Relaxed structures: P212121 BeO2H2(001) on I4/mmm CaO2(001)

1 cell of BeO2H2(001) on 2 of CaO2(001), with [010] along [110]; the film is strained by +4.5% and +1.4% in the plane and −2.5% along its normal. The learned potential PET-MAD placed the film on the substrate, for up to three pairs of terminations. DFT then relaxed up to 6 Å on each side of the interface, with the rest of the substrate held and the rest of the film rigid, and the same atoms of each slab alone.

The interface (10 Be, 12 Ca, 20 H and 44 O atoms), relaxed in r2SCAN+rVV10:
86
Lattice="3.2731 3.2731 0 -3.2731 3.2731 0 0 0 50.4" pbc="T T F"
O -0.003 3.264 7.299
O -0.002 6.537 7.299
Ca -1.639 4.902 8.121
Ca 1.634 4.902 8.121
O 0 3.267 8.808
O 0 6.54 8.808
O 1.622 1.641 10.661
O 1.622 4.914 10.661
Ca -0.01 3.274 11.422
Ca 3.264 3.274 11.422
O -1.637 1.637 12.158
O 1.637 1.637 12.158
O 0 0 13.972
O 0 3.273 13.972
Ca -1.637 1.637 14.723
Ca 1.637 1.637 14.723
O 0 0 15.475
O 0 3.273 15.475
O -1.637 1.637 17.288
O 1.637 1.637 17.288
Ca 0 0 18.04
Ca 0 3.273 18.04
O -1.637 1.637 18.792
O 1.637 1.637 18.792
O 0 0 20.605
O 0 3.273 20.605
Ca -1.616 4.894 21.197
Ca -1.612 1.621 21.5
O 0.066 3.219 22.094
O -3.246 3.256 22.105
O 1.359 5.159 23.889
O 1.554 1.687 24.451
Ca -0.025 3.288 24.456
O -1.427 1.578 25.264
Ca 0.105 6.439 25.301
O -1.263 4.552 25.814
H 1.248 3.847 26.698
O 0.656 3.155 27.011
Be 1.281 1.763 27.283
O 0.035 0.788 27.664
H -0.138 4.145 27.834
H -0.667 1.403 27.956
O -0.74 4.84 28.249
Be -0.008 6.131 28.832
H -1.26 3.366 29.139
O -1.744 2.526 29.246
O 2.312 3.363 30.058
H 1.488 2.851 30.153
Be -1.289 1.614 30.525
H -0.045 5.437 31.144
O 0.061 2.201 31.22
O 0.663 4.882 31.522
H 0.67 1.53 31.581
Be 0.113 3.522 32.212
H -1.926 2.973 32.595
O -1.426 3.806 32.715
O 1.151 3.103 33.412
H 1.945 3.651 33.542
Be 1.436 1.568 33.923
H 0.178 4.325 34.547
O 0.078 1.024 34.621
O -0.526 4.887 34.922
H -0.525 1.699 34.985
Be 0.03 6.247 35.609
H -1.204 3.509 35.968
O -1.704 2.679 36.097
O 2.261 3.385 36.81
H 1.472 2.836 36.951
Be -1.296 1.649 37.306
H -0.045 5.437 37.926
O 0.061 2.201 38.002
O 0.663 4.882 38.304
H 0.67 1.53 38.363
Be 0.103 3.521 38.996
H -1.968 3.032 39.342
O -1.432 3.834 39.476
O 1.122 3.101 40.21
H 1.902 3.661 40.35
Be 1.466 1.593 40.705
H 0.064 4.128 41.439
O 0.189 0.959 41.477
O -0.441 4.943 41.596
H -0.422 1.57 41.996
Be -2.776 2.815 42.03
O -1.494 2.451 42.742
H -1.022 3.213 43.086

The strained slab of P212121 BeO2H2(001) alone (10 Be, 20 H and 20 O atoms), relaxed in r2SCAN+rVV10:
50
Lattice="3.2731 3.2731 0 -3.2731 3.2731 0 0 0 30.24" pbc="T T F"
H 1.669 3.781 6.78
O 0.908 3.31 7.128
Be 1.274 2.029 7.845
H 0.025 4.385 7.88
O 0.127 1.099 8.283
H -0.689 1.603 8.447
O -0.583 4.996 8.402
Be 0.05 6.276 9.174
H -1.153 3.439 9.522
O -1.716 2.662 9.673
O 2.275 3.379 10.392
H 1.47 2.848 10.529
Be -1.294 1.64 10.887
H -0.046 5.435 11.512
O 0.059 2.198 11.587
H 0.669 1.528 11.949
O 0.662 4.88 11.889
Be 0.111 3.52 12.58
H -1.928 2.971 12.963
O -1.428 3.804 13.083
O 1.15 3.1 13.78
H 1.944 3.649 13.91
Be 1.434 1.566 14.29
H 0.177 4.322 14.914
O 0.076 1.022 14.989
O -0.527 4.884 15.29
H -0.526 1.697 15.353
Be 0.028 6.244 15.977
H -1.205 3.507 16.336
O -1.705 2.676 16.464
O 2.26 3.382 17.178
H 1.471 2.834 17.319
Be -1.298 1.647 17.674
H -0.046 5.435 18.294
O 0.059 2.198 18.369
H 0.669 1.528 18.731
O 0.662 4.88 18.672
Be 0.101 3.519 19.364
H -1.97 3.03 19.71
O -1.433 3.831 19.844
O 1.121 3.098 20.578
H 1.901 3.659 20.718
Be 1.464 1.59 21.073
O 0.187 0.957 21.845
H 0.063 4.125 21.807
O -0.442 4.941 21.964
H -0.423 1.567 22.363
Be -2.777 2.812 22.398
O -1.495 2.448 23.11
H -1.024 3.21 23.453

The interface (10 Be, 12 Ca, 20 H and 44 O atoms), relaxed in r2SCAN+rVV10:
86
Lattice="3.2731 3.2731 0 -3.2731 3.2731 0 0 0 50.4" pbc="T T F"
O -0.003 3.264 6.77
O -0.002 6.537 6.77
Ca -1.639 4.902 7.592
Ca 1.634 4.902 7.592
O 0 3.267 8.279
O 0 6.54 8.279
O 1.622 1.641 10.132
O 1.622 4.914 10.132
Ca -0.01 3.274 10.894
Ca 3.264 3.274 10.894
O -1.637 1.637 11.629
O 1.637 1.637 11.629
O 0 0 13.443
O 0 3.273 13.443
Ca -1.637 1.637 14.195
Ca 1.637 1.637 14.195
O 0 0 14.946
O 0 3.273 14.946
O -1.637 1.637 16.76
O 1.637 1.637 16.76
Ca 0 0 17.512
Ca 0 3.273 17.512
O -1.637 1.637 18.263
O 1.637 1.637 18.263
O 0 0 20.077
O 0 3.273 20.077
Ca 1.615 1.63 20.845
Ca 1.614 4.904 20.819
O -0.042 3.257 21.565
O 3.232 3.261 21.573
O -1.563 4.883 23.429
O -1.563 1.575 23.454
Ca 0.027 3.25 23.973
Ca -3.251 3.265 24.323
O 1.58 1.671 24.926
O 1.565 4.925 24.949
H 2.233 3.939 26.492
O 3.005 3.432 26.784
H 0.57 1.27 27.502
Be -0.678 5.426 27.498
O 1.139 1.958 27.951
O 0.43 4.609 28.223
H 1.254 5.11 28.364
Be 0.6 3.123 28.909
O -0.792 2.688 29.61
H 2.615 2.767 29.792
H -1.391 3.412 29.851
O 1.859 3.325 30.008
Be -0.877 1.44 30.671
H 1.192 1.938 31.039
O 0.656 1.136 31.159
O 1.348 5.115 31.873
H 0.559 4.566 32.013
Be -2.21 3.379 32.369
H 2.315 3.894 32.989
O -0.853 3.931 33.064
H -0.243 3.26 33.426
O 3.023 3.339 33.366
Be -0.801 5.252 34.057
H 0.433 1.43 34.44
O 0.933 2.263 34.56
O 0.238 4.833 35.257
H 1.031 5.381 35.387
Be 0.522 3.298 35.767
H 2.538 2.781 36.391
O -0.836 2.754 36.466
O 1.834 3.343 36.767
H -1.438 3.429 36.83
Be -0.884 1.43 37.454
H 1.155 1.966 37.813
O 0.656 1.136 37.941
O 1.348 5.115 38.655
H 0.559 4.566 38.795
Be -2.22 3.371 39.149
O -0.846 3.918 39.826
H 2.349 3.886 39.911
H -0.275 3.178 40.073
O 3.062 3.292 40.194
Be -0.705 5.199 40.902
H 0.574 1.292 41.372
O 1.035 2.144 41.463
O 0.375 4.673 41.969
Be 0.212 3.178 42.296
H 1.117 5.207 42.369
O -0.947 2.658 43.11
H -1.387 3.336 43.624

The strained slab of P212121 BeO2H2(001) alone (10 Be, 20 H and 20 O atoms), relaxed in r2SCAN+rVV10:
50
Lattice="3.2731 3.2731 0 -3.2731 3.2731 0 0 0 30.72" pbc="T T F"
H 2.437 3.876 6.623
O -0.161 0.167 7.148
H 0.561 1.384 7.888
Be -0.686 5.557 7.968
O 1.091 2.125 8.297
O 0.345 4.739 8.806
H 1.199 5.2 8.905
Be 0.559 3.201 9.362
O -0.803 2.71 10.078
H 2.579 2.755 10.213
O 1.846 3.343 10.439
H -1.401 3.419 10.366
Be -0.879 1.442 11.116
H 1.183 1.947 11.488
O 0.656 1.138 11.604
O 1.348 5.117 12.318
H 0.559 4.569 12.458
Be -2.21 3.381 12.814
H 2.315 3.896 13.434
O -0.853 3.933 13.509
O 3.023 3.342 13.811
H -0.243 3.263 13.871
Be -0.801 5.255 14.502
H 0.433 1.432 14.885
O 0.934 2.266 15.005
O 0.238 4.835 15.702
H 1.031 5.384 15.832
Be 0.522 3.3 16.212
H 2.538 2.784 16.836
O -0.836 2.756 16.911
O 1.834 3.346 17.212
H -1.438 3.431 17.275
Be -0.884 1.433 17.899
H 1.155 1.968 18.258
O 0.656 1.138 18.386
O 1.348 5.117 19.1
H 0.559 4.569 19.24
Be -2.22 3.373 19.594
O -0.846 3.92 20.271
H 2.349 3.888 20.356
H -0.275 3.181 20.518
O 3.062 3.294 20.639
Be -0.705 5.201 21.347
H 0.574 1.294 21.817
O 1.035 2.147 21.908
O 0.375 4.676 22.413
Be 0.212 3.181 22.741
H 1.117 5.21 22.814
O -0.947 2.66 23.555
H -1.387 3.339 24.069
